Relaxed surfaces of PdPt3Pb4 (P-3m1)

Miller indices refer to the conventional cell with roughly a = 4.3 Å, c = 11.0 Å. A slab's termination, or an adsorbate's site, needn't be the most stable one. Unless it was free, the lattice is the bulk crystal's, which may come from another functional.

A (10-10) slab (12 Pb, 3 Pd and 9 Pt atoms), relaxed in r2SCAN:
24
Lattice="4.3069 0 0 0 11.0712 0 0 0 24.3663" pbc="T T F"
Pb 0 4.148 7.289
Pb 0 9.621 7.319
Pd 2.153 0.001 8.533
Pt 2.153 5.547 8.528
Pt 2.153 8.285 8.542
Pt 2.153 2.771 8.562
Pb 0 1.374 9.675
Pb 0 6.907 9.703
Pb 2.153 9.676 10.941
Pb 2.153 4.151 10.951
Pd 0 0 12.183
Pt 0 2.76 12.173
Pt 0 5.536 12.183
Pt 0 8.311 12.194
Pb 2.153 1.395 13.425
Pb 2.153 6.92 13.415
Pb 0 4.164 14.663
Pb 0 9.697 14.691
Pt 2.153 2.786 15.824
Pt 2.153 5.524 15.838
Pt 2.153 8.3 15.804
Pd 2.153 11.07 15.833
Pb 0 1.45 17.047
Pb 0 6.923 17.077

A (10-11) slab (24 Pb, 6 Pd and 18 Pt atoms), relaxed in r2SCAN:
48
Lattice="8.6137 0 0 2.1534 11.6826 0 0 0 25.0239" pbc="T T F"
Pb 2.139 4.322 7.447
Pb 6.477 4.323 7.456
Pd 2.151 11.623 7.744
Pt 8.618 2.59 8.239
Pt 4.305 2.649 8.252
Pb 2.278 0.897 8.807
Pb 6.342 0.911 8.809
Pb 2.144 9.257 8.963
Pb 6.472 9.355 9.038
Pt 8.617 5.225 9.069
Pt 4.306 5.26 9.059
Pt 4.3 7.818 9.948
Pt 8.62 7.819 9.985
Pb 2.145 6.114 10.622
Pb 6.469 6.155 10.599
Pd 4.323 10.47 10.665
Pd 8.602 10.481 10.671
Pb 8.613 3.076 10.924
Pb 4.308 3.133 10.96
Pt 2.169 1.395 11.618
Pt 6.445 1.4 11.621
Pb 2.156 11.361 12.309
Pb 6.461 11.365 12.341
Pt 2.129 4.036 12.528
Pt 6.485 4.074 12.496
Pb 4.306 8.428 12.683
Pb 8.611 8.432 12.715
Pt 2.169 6.71 13.403
Pt 6.444 6.715 13.406
Pb 4.306 4.977 14.064
Pb 8.614 5.034 14.1
Pb 2.145 1.955 14.425
Pb 6.469 1.996 14.402
Pd 2.165 9.312 14.353
Pd 6.444 9.323 14.359
Pt 8.607 0.292 15.039
Pt 4.314 0.292 15.076
Pt 4.308 2.85 15.965
Pt 8.61 2.886 15.955
Pb 4.295 10.438 15.986
Pb 8.623 10.535 16.06
Pb 2.272 7.199 16.215
Pb 6.336 7.213 16.217
Pt 4.309 5.461 16.772
Pt 8.609 5.52 16.785
Pd 8.617 8.17 17.28
Pb 2.137 3.787 17.568
Pb 6.475 3.788 17.577

A (11-20) slab (20 Pb, 5 Pd and 15 Pt atoms), relaxed in r2SCAN:
40
Lattice="7.4597 0 0 0 11.0712 0 0 0 23.0337" pbc="T T F"
Pb 1.309 4.15 7.11
Pb 6.15 6.921 7.11
Pb 6.143 1.407 7.186
Pb 1.316 9.664 7.186
Pd 3.73 0 7.376
Pt 3.743 2.791 7.415
Pt 3.73 5.536 7.394
Pt 3.717 8.28 7.415
Pt 0 5.536 9.245
Pd 0 0 9.316
Pt 0.011 2.77 9.28
Pt 7.449 8.301 9.28
Pb 2.465 1.388 9.389
Pb 5.012 4.169 9.413
Pb 2.448 6.902 9.413
Pb 4.995 9.683 9.389
Pd 3.73 0 11.517
Pb 6.25 1.413 11.517
Pt 3.723 2.768 11.517
Pb 1.194 4.149 11.517
Pt 3.73 5.536 11.517
Pb 6.265 6.922 11.517
Pt 3.737 8.303 11.517
Pb 1.209 9.658 11.517
Pb 2.465 1.388 13.645
Pb 5.012 4.169 13.621
Pb 2.448 6.902 13.621
Pb 4.995 9.683 13.645
Pd 0 0 13.717
Pt 0.011 2.77 13.754
Pt 0 5.536 13.789
Pt 7.449 8.301 13.754
Pt 3.743 2.791 15.619
Pt 3.73 5.536 15.64
Pt 3.717 8.28 15.619
Pd 3.73 0 15.658
Pb 6.143 1.407 15.848
Pb 1.316 9.664 15.848
Pb 1.309 4.15 15.924
Pb 6.15 6.921 15.924

A (01-11) slab (24 Pb, 6 Pd and 18 Pt atoms), relaxed in r2SCAN with the first 22 atoms held:
48
Lattice="8.6137 0 0 -2.1534 11.6826 0 0 0 25.0239" pbc="T T F"
Pb 0 8.14 10.599
Pb 4.307 8.14 10.599
Pt 2.153 3.814 10.745
Pt 6.46 3.814 10.745
Pb 2.153 11.148 10.897
Pb 6.46 11.148 10.897
Pd 2.153 1.191 11.628
Pd 6.46 1.191 11.628
Pb 0 2.916 12.359
Pb 4.307 2.916 12.359
Pt 0 10.251 12.512
Pt 4.307 10.251 12.512
Pb 2.153 5.924 12.658
Pb 6.46 5.924 12.658
Pt 0 7.628 13.396
Pt 4.307 7.628 13.396
Pb 2.153 9.331 14.134
Pb 6.46 9.331 14.134
Pt 0 5.004 14.279
Pt 4.307 5.004 14.279
Pb 2.153 0.657 14.432
Pb 6.46 0.657 14.432
Pb -0.01 9.913 7.482
Pb 4.316 9.918 7.485
Pt -0.006 2.59 7.706
Pd 6.46 11.648 8.203
Pd 2.148 11.662 8.203
Pb 6.336 1.747 8.837
Pb 2.272 1.755 8.834
Pb -0.008 4.939 8.958
Pb 4.311 4.877 9.029
Pt 2.155 9.024 9.022
Pt 6.459 9.024 9.043
Pt 2.156 6.457 9.896
Pt 6.452 6.45 9.918
Pd -0.002 2.365 15.082
Pd 4.313 2.354 15.103
Pb 2.15 3.976 15.918
Pb 6.464 3.961 15.981
Pt 2.153 11.458 15.979
Pt 6.461 11.457 15.967
Pb 0.153 7.078 16.212
Pb 4.163 7.068 16.216
Pt 6.464 8.846 16.839
Pt 2.161 8.855 16.834
Pt 6.471 6.26 17.336
Pb -0.016 10.552 17.597
Pb 4.327 10.552 17.601
